Relaxed surfaces of KLiY2Ge2S6 (P21/m)

Miller indices refer to the conventional cell with roughly a = 9.9 Å, b = 3.9 Å, c = 14.3 Å, beta = 90.9°. A slab's termination, or an adsorbate's site, needn't be the most stable one. Unless it was free, the lattice is the bulk crystal's, which may come from another functional.

A (100) slab (8 Ge, 4 K, 4 Li, 24 S and 8 Y atoms), relaxed in r2SCAN+rVV10:
48
Lattice="3.8809 0 0 0 14.5147 0 0 0 34.8316" pbc="T T F"
Ge 0.97 4.746 7.833
Ge 0.97 12.843 8.224
S 2.911 5.933 8.918
S 0.97 2.853 9.19
S 0.97 10.812 9.41
S 2.911 13.887 9.426
K 0.97 7.871 10.596
Y 2.911 3.931 10.727
Y 2.911 11.73 11.057
Li 0.97 0.492 11.167
S 0.97 5.026 12.329
S 2.911 1.686 12.382
S 2.911 9.481 12.641
S 0.97 12.814 12.685
Li 2.911 14.093 13.941
Y 0.97 2.812 13.969
K 2.911 6.612 14.283
Y 0.97 10.519 14.272
S 0.97 0.67 15.598
S 2.911 3.767 15.588
S 2.911 11.483 15.93
S 0.97 8.416 15.961
Ge 2.911 1.734 16.895
Ge 2.911 9.441 17.193
Ge 0.97 5.248 17.639
Ge 0.97 12.955 17.937
S 0.97 3.206 18.902
S 2.911 6.273 18.871
S 0.97 10.922 19.244
S 2.911 14.019 19.233
K 0.97 8.077 20.548
Y 2.911 4.17 20.559
Li 0.97 0.596 20.891
Y 2.911 11.877 20.863
S 2.911 1.875 22.147
S 0.97 5.208 22.191
S 0.97 13.003 22.449
S 2.911 9.663 22.503
Li 2.911 14.197 23.665
Y 0.97 2.959 23.775
Y 0.97 10.758 24.104
K 2.911 6.818 24.236
S 0.97 0.802 25.406
S 2.911 3.877 25.421
S 2.911 11.836 25.642
S 0.97 8.756 25.913
Ge 2.911 1.846 26.607
Ge 2.911 9.943 26.998

A (001) slab (4 Ge, 2 K, 2 Li, 12 S and 4 Y atoms), relaxed in r2SCAN+rVV10:
24
Lattice="3.8809 0 0 0 9.8026 0 0 0 29.2313" pbc="T T F"
S 2.911 7.176 7.751
Li 2.911 2.059 8.667
Ge 0.97 5.922 8.656
S 0.97 0.698 9.096
Y 2.911 8.686 9.924
S 2.911 3.631 10.527
S 0.97 7.02 10.792
Y 0.97 1.98 11.543
S 2.911 0.301 12.41
Ge 2.911 4.948 12.489
S 0.97 3.756 13.571
K 0.97 8.028 13.807
K 2.911 2.033 15.424
S 2.911 6.305 15.66
Ge 0.97 5.112 16.743
S 0.97 9.76 16.822
Y 2.911 8.08 17.688
S 2.911 3.041 18.439
S 0.97 6.429 18.704
Y 0.97 1.374 19.307
S 2.911 9.363 20.135
Ge 2.911 4.139 20.575
Li 0.97 8.001 20.564
S 0.97 2.884 21.48

A (012) slab (16 Ge, 8 K, 8 Li, 48 S and 16 Y atoms), relaxed in r2SCAN+rVV10:
96
Lattice="9.8026 0 0 -0.2581 16.4577 0 0 0 32.8333" pbc="T T F"
Ge 5.295 6.205 8.299
S 6.738 7.943 8.612
S 6.411 13.546 9.148
S 6.725 4.413 9.342
K 7.809 10.756 9.736
Y 8.267 6.512 10.174
S 3.671 6.69 10.222
Y 7.914 15.235 10.413
Li 8.448 2.892 10.727
S 0.058 8.47 10.998
Ge 5.15 13.421 11.088
S 9.693 0.842 11.224
Ge 4.938 8.244 11.334
Ge 5.394 4.432 11.366
S 0.152 4.684 11.363
S 9.558 13.52 11.399
K 1.798 11.143 12.115
Y 1.719 6.763 12.232
S 6.584 6.412 12.263
S 6.22 15.177 12.332
S 6.217 11.528 12.469
Li 1.276 2.609 12.569
S 6.782 2.787 12.605
Y 1.133 15.558 12.642
S 3.471 8.558 13.261
K 7.978 9.058 13.443
Y 8.361 4.755 13.609
Y 7.842 13.33 13.586
S 2.964 0.899 13.714
Li 8.341 0.974 13.679
S 3.328 5.008 13.705
S 2.815 13.754 13.671
S 0.128 6.768 14.537
Ge 5.396 2.787 14.747
Ge 4.582 6.747 14.709
Ge 4.968 11.483 14.661
S 9.345 15.415 14.737
Ge 4.03 15.594 14.685
S 0.13 2.911 14.78
S 9.504 11.548 14.776
Li 1.459 0.873 15.749
S 6.658 4.645 15.704
S 6.178 13.25 15.694
Y 1.709 4.96 15.848
K 1.7 9.271 15.807
S 6.747 1.016 15.879
S 6.185 9.65 15.948
Y 1.251 13.54 15.858
S 3.36 6.807 16.885
Y 8.294 2.918 16.976
K 7.844 7.187 17.027
Y 7.835 11.498 16.985
S 2.797 15.442 16.954
S 3.366 3.208 17.139
S 2.886 11.813 17.129
Li 8.085 15.585 17.084
Ge 5.514 0.864 18.148
S 0.2 1.043 18.096
S 0.04 4.91 18.058
Ge 4.963 9.711 18.125
S 9.415 13.546 18.053
Ge 4.148 13.671 18.086
Ge 4.577 4.974 18.173
S 9.417 9.689 18.297
S 6.216 11.45 19.129
S 6.58 15.559 19.12
S 6.729 2.703 19.163
Y 1.702 3.128 19.247
Y 1.183 11.703 19.224
Li 1.204 15.484 19.154
K 1.567 7.4 19.39
S 6.074 7.9 19.572
Y 8.411 0.9 20.191
S 2.763 13.671 20.229
Li 8.268 13.849 20.264
S 3.327 4.929 20.364
S 3.324 1.281 20.501
Y 7.826 9.695 20.601
S 2.961 10.046 20.571
K 7.746 5.315 20.718
S -0.013 2.937 21.434
Ge 4.607 8.213 21.499
S 9.392 11.774 21.47
Ge 4.151 12.026 21.468
S -0.149 15.616 21.609
Ge 4.395 3.037 21.745
S 9.486 7.988 21.835
Li 1.096 13.566 22.107
Y 1.63 1.222 22.42
S 5.874 9.767 22.611
Y 1.278 9.946 22.659
K 1.735 5.701 23.097
S 2.82 12.044 23.491
S 3.133 2.911 23.685
S 2.806 8.514 24.221
Ge 4.249 10.253 24.534

A (10-1) slab (8 Ge, 4 K, 4 Li, 24 S and 8 Y atoms), relaxed in r2SCAN+rVV10:
48
Lattice="3.8809 0 0 0 17.3697 0 0 0 34.2944" pbc="T T F"
S 0.97 4.573 7.868
Ge 0.97 6.918 7.896
Li 0.97 2.16 8.231
S 2.911 1.773 9.548
S 2.911 7.207 9.453
Y 2.911 4.51 9.812
Y 0.97 1.481 11.542
S 0.97 4.344 11.682
S 0.97 16.226 11.665
K 0.97 7.535 12.008
S 0.97 10.532 12.533
Ge 0.97 12.892 12.582
Ge 2.911 16.341 13.243
S 2.911 1.39 13.384
S 2.911 13.122 14.181
K 2.911 4.358 14.267
Y 2.911 10.422 14.401
S 2.911 7.688 14.52
S 0.97 16.406 15.947
Ge 0.97 1.409 16.021
Li 0.97 13.104 16.28
S 0.97 10.471 16.366
Y 0.97 7.653 16.46
S 0.97 4.977 16.682
S 2.911 1.62 17.613
Y 2.911 16.314 17.835
S 2.911 13.496 17.928
Li 2.911 10.863 18.015
Ge 2.911 5.188 18.274
S 2.911 7.56 18.347
S 0.97 16.278 19.774
Y 0.97 13.544 19.894
K 0.97 2.238 20.028
S 0.97 10.844 20.113
S 0.97 5.207 20.91
Ge 0.97 7.625 21.052
Ge 2.911 11.074 21.712
S 2.911 13.435 21.761
K 2.911 16.432 22.287
S 2.911 2.253 22.613
S 2.911 7.741 22.63
Y 2.911 5.115 22.752
Y 0.97 2.087 24.482
S 0.97 4.824 24.747
S 0.97 16.759 24.842
Li 2.911 4.437 26.064
S 2.911 2.024 26.426
Ge 2.911 17.049 26.399

A (11-2) slab (16 Ge, 8 K, 8 Li, 48 S and 16 Y atoms), relaxed in r2SCAN+rVV10:
96
Lattice="10.5428 0 0 -3.0971 16.1657 0 0 0 29.6889" pbc="T T F"
S 5.091 12.037 7.928
Ge 3.766 10.181 8.385
S 1.751 11.653 8.723
Ge 3.276 13.481 8.703
S 2.734 6.308 9.017
S 0.501 15.224 9.14
K 0.532 8.583 9.158
Y -0.63 12.849 9.522
Y 1.242 4.291 9.694
S 8.497 10.557 9.658
Li 1.531 0.101 9.881
S -0.082 1.954 9.957
S -0.946 5.637 10.034
K 6.952 7.601 10.148
S 7.604 14.235 10.077
Y 6.291 11.871 10.369
S 4.501 9.814 10.675
Y 8.287 3.317 10.756
Li 5.937 16.09 10.798
S 6.056 4.734 11.114
S 3.909 13.286 11.132
S 6.808 1.208 11.197
Ge 3.217 6.567 11.289
Ge 1.182 15.233 11.387
Ge 4.943 2.651 11.624
Ge 2.678 11.258 11.681
S 0.156 13.057 11.991
S 2.093 4.561 12.081
S 1.34 8.125 12.242
S 2.329 0.449 12.355
Li 0.308 1.896 12.604
K -0.992 10.186 12.637
Y -0.175 5.976 12.696
Y -2.138 14.315 12.71
S 6.947 12.012 13.058
S 9.01 3.569 13.275
S 8.113 7.34 13.318
S 6.211 15.811 13.308
K 5.501 9.179 13.641
Li 7.422 1.341 13.663
Y 6.686 5.016 13.746
Y 4.77 13.49 13.753
S 5.209 2.798 14.085
S 3.23 11.31 14.087
S 4.468 6.371 14.428
S 2.498 14.813 14.462
Ge 1.807 8.141 14.711
Ge 2.953 0.446 14.77
Ge 3.304 4.323 14.919
Ge 1.353 12.794 14.978
S 0.662 6.121 15.227
S -1.308 14.564 15.261
S 1.048 1.971 15.604
S -0.07 9.625 15.601
Y 8.933 7.444 15.936
Y 7.017 15.919 15.943
Li 9.378 3.428 16.026
K 8.202 11.756 16.048
S 7.79 1.2 16.414
S 7.492 5.123 16.381
S 5.59 13.594 16.371
S 6.756 8.923 16.631
Y 5.298 6.62 16.979
Y 3.335 14.959 16.993
Li 5.949 2.873 17.085
K 4.152 10.749 17.052
S 3.928 4.32 17.334
S 1.82 12.81 17.446
S 4.164 0.208 17.608
S 3.004 7.877 17.698
Ge 0.482 9.677 18.008
Ge 1.315 2.118 18.065
Ge 1.978 5.702 18.302
Ge -0.057 14.368 18.4
S -0.551 3.561 18.492
S 0.201 0.035 18.575
S -0.749 7.649 18.557
Y 8.513 1.452 18.933
Li 7.765 4.845 18.891
S -1.341 11.121 19.014
Y 7.412 9.063 19.319
K 6.751 13.333 19.541
S 6.098 6.699 19.612
S 6.339 2.815 19.732
S 4.106 15.298 19.655
Li 4.726 4.667 19.808
Y 5.015 0.478 19.995
S 5.206 10.378 20.031
Y 3.79 8.086 20.167
S 2.659 5.711 20.549
K 2.628 12.352 20.53
S 0.426 14.627 20.672
Ge -0.116 7.454 20.986
S 1.409 9.282 20.966
Ge -0.606 10.754 21.304
S 8.612 8.897 21.761

A (11-1) slab (12 Ge, 6 K, 6 Li, 36 S and 12 Y atoms), relaxed in r2SCAN+rVV10:
72
Lattice="10.5428 0 0 -1.6686 14.9316 0 0 0 25.5588" pbc="T T F"
K 8.367 6.697 7.597
S -0.815 9.709 7.581
S 7.267 3.757 7.977
Y 0.434 11.962 8.046
S 1.817 14.193 8.034
Ge 5.895 1.898 8.068
S 3.769 3.161 8.737
S 6.081 8.496 8.746
Y 7.624 10.598 8.938
S 8.861 13.108 8.998
Li 1.518 0.216 9.124
Ge 4.899 5.158 9.158
S -0.096 1.868 9.739
Ge 4.33 9.688 9.75
S 5.373 11.852 9.741
Y 1.495 4.033 9.968
S 2.862 6.346 9.978
Li 7.225 14.707 10.065
Ge 2.602 13.635 10.172
S 6.618 1.066 10.307
K 0.632 8.484 10.32
Y 8.242 3.23 10.365
S 1.439 11.512 10.363
S 9.785 5.494 10.525
S 5.906 4.395 11.436
K 7.043 7.322 11.403
S 8.42 10.234 11.436
Ge 4.739 2.218 11.553
Y -0.746 12.604 11.558
S 0.683 14.869 11.676
Li 0.201 1.205 12.149
S 4.682 9.274 12.242
Y 6.145 11.522 12.329
Ge 3.222 6.075 12.364
S 2.172 3.884 12.465
S 7.601 13.894 12.455
S 8.959 2.736 13.104
S 3.845 12.746 13.094
Y -0.128 5.107 13.23
Ge 2.795 10.555 13.195
S 1.335 7.356 13.316
Li 7.485 0.493 13.41
S 5.334 1.761 13.883
Y 6.763 4.025 14.001
Ge 1.278 14.412 14.006
S 8.14 6.396 14.122
S 0.111 12.235 14.123
K -1.026 9.308 14.156
S 6.775 11.136 15.034
S 4.578 5.118 15.196
K 5.385 8.146 15.238
Y 8.318 13.4 15.193
S 1.067 0.633 15.252
Ge 3.415 2.995 15.387
Li 9.335 1.922 15.494
S 3.155 10.283 15.581
Y 4.522 12.597 15.591
S 0.644 4.778 15.818
Ge 1.687 6.942 15.809
S 6.113 14.762 15.82
Li 6.168 1.482 16.434
Ge 1.118 11.472 16.401
S 7.699 3.521 16.56
Y 8.936 6.032 16.621
S -0.063 8.133 16.813
S 2.248 13.468 16.822
S 4.2 2.437 17.525
Y 5.583 4.668 17.512
Ge 0.122 14.732 17.491
S -1.25 12.872 17.582
S 6.832 6.92 17.978
K 8.193 9.933 17.962

A (11-1) slab (20 Ge, 10 K, 10 Li, 60 S and 20 Y atoms), relaxed in r2SCAN+rVV10:
120
Lattice="10.5428 0 0 -1.6686 14.9316 0 0 0 32.5729" pbc="T T F"
K 8.383 6.724 7.584
S -0.782 9.733 7.562
S 7.233 3.8 8.015
Y 0.475 11.979 8.043
S 1.855 14.211 8.044
Ge 5.878 1.919 8.107
S 6.097 8.521 8.717
S 3.76 3.175 8.775
Y 7.638 10.635 8.888
S 8.872 13.15 8.909
Li 1.531 0.27 9.09
Ge 4.905 5.173 9.178
Ge 4.319 9.74 9.635
S 5.369 11.897 9.637
S -0.124 1.913 9.747
Y 1.466 4.068 9.946
S 2.827 6.38 9.93
Li 7.239 14.781 9.982
Ge 2.612 13.672 10.197
K 0.616 8.525 10.303
S 6.593 1.107 10.353
Y 8.208 3.274 10.405
S 1.445 11.54 10.388
S 9.761 5.538 10.515
K 7.06 7.376 11.403
S 8.402 10.298 11.389
S 5.89 4.454 11.486
Y -0.76 12.678 11.486
S 2.374 0 11.602
Ge 4.718 2.279 11.592
S 4.594 9.347 12.14
Li 0.197 1.286 12.202
Y 6.08 11.58 12.244
Ge 3.212 6.128 12.307
S 7.531 13.982 12.345
S 2.151 3.937 12.442
S 8.91 2.799 13.144
Y -0.182 5.163 13.203
Ge 2.747 10.631 13.238
S 3.85 12.746 13.248
S 1.314 7.395 13.299
Li 7.459 0.607 13.379
Ge 1.264 14.415 13.942
S 5.292 1.818 13.956
S 0.082 12.32 14.003
Y 6.731 4.079 14.103
K -0.939 9.386 14.14
S 8.159 6.414 14.186
S 6.936 11.131 14.831
K 5.523 8.154 14.912
Y 8.361 13.479 14.929
S 0.941 0.811 15.031
S 4.499 5.201 15.119
Ge 3.324 3.109 15.162
Li 9.325 2.061 15.653
Ge 1.812 6.909 15.739
S 3.188 10.152 15.689
S 0.705 4.793 15.753
Y 4.701 12.372 15.797
S 6.151 14.771 15.885
S 7.551 3.557 16.688
Y 9.002 5.956 16.776
Ge 1.348 11.418 16.834
S 2.455 13.535 16.82
Li 6.046 1.335 16.92
S -0.028 8.176 16.884
Ge 1.505 0.287 17.411
S 3.887 2.585 17.542
S -1.339 13.126 17.454
Y 5.342 4.849 17.644
S 6.767 7.197 17.742
K 8.18 10.173 17.661
K 4.099 8.941 18.433
S 5.544 11.913 18.387
Y 6.972 14.249 18.47
S 10.079 1.578 18.617
Ge 1.896 3.913 18.631
S 3.078 6.008 18.57
Li 7.912 2.789 19.194
S 9.853 5.581 19.325
Ge 0.413 7.697 19.335
S 1.846 10.932 19.274
S 6.462 0.598 19.429
Y 3.342 13.165 19.369
S 1.009 14.39 20.13
S 6.171 4.346 20.228
Y 7.623 6.747 20.329
Ge -0.052 12.2 20.266
Li 4.632 2.11 20.371
S 9.109 8.981 20.433
Ge 0.11 1.118 20.981
S 2.455 3.396 20.971
Y 3.92 5.65 21.087
S 7.813 13.874 21.087
S 5.301 8.03 21.184
K 6.643 10.951 21.17
S 3.941 12.79 22.058
Y 7.164 0.122 22.168
S 8.778 2.289 22.219
S 1.715 6.788 22.185
K 2.544 9.803 22.27
Ge 0.548 4.656 22.376
Li 6.464 3.547 22.591
S 0.333 11.948 22.643
Y 1.694 14.26 22.627
S 4.953 1.483 22.826
S 8.334 6.431 22.936
Ge 9.384 8.588 22.938
Ge 8.798 13.155 23.395
Li 3.298 3.126 23.483
S 4.831 5.178 23.664
Y 6.065 7.693 23.685
S 1.069 0.221 23.798
S 7.606 9.806 23.856
Ge 9.493 1.477 24.466
S 1.305 4.117 24.529
Y 2.685 6.348 24.529
S 6.47 14.528 24.558
S 3.942 8.595 25.011
K 5.32 11.604 24.989

A (21-2) slab (16 Ge, 8 K, 8 Li, 48 S and 16 Y atoms), relaxed in r2SCAN+rVV10 with the first 48 atoms held:
96
Lattice="12.5034 0 0 -5.0206 15.6753 0 0 0 24.8007" pbc="T T F"
S 0.409 11.552 10.635
Ge 1.409 13.741 10.597
S 5.428 8.893 10.667
S 9.192 10.132 10.707
Y 6.706 11.263 10.792
Y -2.083 12.598 10.751
S 7.936 13.768 10.821
Li 1.694 0.429 10.929
K 7.987 7.074 10.924
S 4.183 12.295 10.886
S -0.828 14.973 10.854
Ge 4.243 5.58 11.006
Ge 3.239 10.095 10.978
S 8.311 0.702 11.13
S 3.3 3.38 11.097
K -0.504 8.601 11.059
Li 5.788 15.247 11.055
S -0.453 1.908 11.162
Y 9.566 3.078 11.233
Y 0.777 4.412 11.192
S 7.074 4.123 11.349
S -1.71 5.544 11.277
S 2.055 6.782 11.317
Ge 6.074 1.935 11.387
Ge -1.001 14.891 13.414
S 3.019 10.043 13.484
S 6.783 11.282 13.524
S -2 12.702 13.452
Y 4.297 12.413 13.609
Y 8.011 13.748 13.568
S 5.527 14.918 13.638
S 1.783 0.448 13.671
Li 11.789 1.579 13.746
K 5.578 8.224 13.741
S 1.774 13.445 13.703
Ge 1.834 6.73 13.823
Ge 0.83 11.245 13.795
Li 8.4 0.721 13.871
S 5.902 1.852 13.947
S 0.891 4.53 13.914
K -2.913 9.751 13.876
S 9.641 3.058 13.979
Y 7.156 4.228 14.05
Y -1.632 5.562 14.008
S 8.385 6.694 14.093
S -0.355 7.932 14.134
Ge 3.665 3.085 14.204
S 4.665 5.273 14.165
S 2.791 10.52 7.707
S -0.841 9.017 7.798
S 7.877 7.779 7.908
K 10.506 5.986 7.95
Y 0.316 11.403 8.028
S -2.165 12.606 8.02
K 2.061 7.503 8.092
Ge 5.844 8.924 8.115
Y 9.204 10.034 8.095
S 6.731 11.161 8.084
Ge 3.675 12.557 8.076
S 1.487 13.843 8.162
S 1.958 0.747 8.271
S 5.726 2.21 8.339
Li -1.098 14.901 8.342
S 0.793 4.323 8.436
Li -4.323 14.193 8.389
Y -0.453 1.879 8.538
S 9.607 2.994 8.517
Y 3.237 3.127 8.524
Ge 6.561 4.294 8.524
S 5.735 15.274 8.508
Ge 8.675 0.755 8.582
S 4.458 5.544 8.564
Ge 1.419 0.395 16.219
S 0.616 11.282 16.237
S 11.842 1.551 16.293
Ge -1.487 12.531 16.276
Y 1.837 13.699 16.276
S 7.97 13.831 16.283
Y 5.526 14.946 16.263
Li 9.397 2.632 16.412
S 4.28 12.502 16.364
S 8.136 0.403 16.53
Li 6.172 1.925 16.459
S -0.652 14.616 16.461
S 3.586 2.982 16.638
Ge 1.399 4.268 16.724
S -1.657 5.665 16.716
Y 8.373 6.791 16.706
Ge -0.771 7.901 16.685
K 3.013 9.323 16.709
S 7.239 4.219 16.781
Y 4.757 5.422 16.772
S -2.804 9.047 16.893
K 7.071 10.84 16.851
S 5.915 7.808 17.002
S 2.282 6.305 17.094

A (21-3) slab (16 Ge, 8 K, 8 Li, 48 S and 16 Y atoms), relaxed in r2SCAN+rVV10 with the first 32 atoms held:
96
Lattice="12.5034 0 0 5.0736 17.0595 0 0 0 26.0535" pbc="T T F"
S 6.783 11.545 11.073
S 15.522 10.317 11.238
Ge 13.334 11.553 11.346
K 9.59 10.093 11.673
K 5.578 8.566 11.792
Ge 14.338 7.106 12.119
S 12.149 8.342 12.227
S 8.385 7.114 12.392
Y 10.871 5.984 12.495
S 13.394 4.951 12.573
S 4.665 5.725 12.698
Y 7.156 4.675 12.756
Li 11.789 2.012 12.894
S 9.641 3.509 12.88
S 1.783 0.884 13.007
S 5.902 2.315 13.047
Ge 9.094 16.685 12.957
Ge 3.665 3.573 13.097
Li 8.4 1.187 13.159
S 15.621 16.749 13.174
Y 5.602 15.584 13.297
S 8.094 14.534 13.356
S 11.868 15.308 13.481
Y 14.391 14.275 13.558
S 4.374 13.144 13.661
S 13.113 11.916 13.826
Ge 10.925 13.153 13.934
K 7.181 11.693 14.262
K 3.169 10.165 14.38
Ge 11.928 8.705 14.708
S 9.74 9.941 14.816
S 5.975 8.713 14.98
S 12.933 11.588 8.022
S 7.898 13.428 8.001
S 11.583 14.867 7.993
Ge 13.702 13.711 8.131
Li 5.649 14.166 8.243
S 4.378 12.107 8.297
Y 10.436 12.431 8.265
S 9.337 9.967 8.443
Y 6.871 10.946 8.537
S 5.454 8.719 8.706
Ge 3.445 9.891 8.72
K 12.234 8.645 8.932
K 8.139 6.992 9.047
S 2.044 6.694 9.706
Ge 4.142 5.432 9.833
S 10.881 5.451 9.795
S 3.299 3.353 9.885
S 7.194 4.144 10.101
Y 13.332 4.308 10.063
S 12.057 1.906 10.206
Y 9.645 3.062 10.291
Ge 11.353 15.264 10.355
Li 1.602 0.548 10.527
Ge 6.266 1.953 10.523
S 5.431 15.167 10.528
S 9.079 16.452 10.502
S 8.359 0.786 10.606
Y 7.97 14.033 10.642
Li 15.847 16.889 10.701
S 10.458 13.026 10.817
S 14.248 13.721 10.857
Y 4.29 12.638 10.96
Y 8.469 7.62 15.093
S 11.015 6.537 15.196
S 2.301 7.232 15.236
S 11.83 2.413 15.448
Li 9.415 3.369 15.353
Y 4.789 6.225 15.411
Ge 1.419 1.246 15.53
Li 6.083 2.651 15.527
S 7.328 5.091 15.526
S 3.68 3.806 15.552
Ge 13.909 4.995 15.698
Y 10.544 0.136 15.762
S 8.132 1.292 15.848
Y 11.93 15.95 15.991
S 5.564 16.114 15.953
Ge 8.617 14.826 16.22
S 9.46 16.905 16.168
S 10.715 13.564 16.348
S 14.382 14.808 16.259
K 4.619 13.266 17.007
K 13.028 11.613 17.122
Ge 9.314 10.367 17.334
S 7.305 11.539 17.348
Y 5.888 9.312 17.517
S 3.422 10.292 17.61
Li 7.11 6.092 17.81
Y 14.826 7.827 17.789
S 8.381 8.151 17.757
Ge 11.56 6.547 17.922
S 12.329 8.67 18.032
S 13.68 5.391 18.061
S 4.861 6.83 18.052
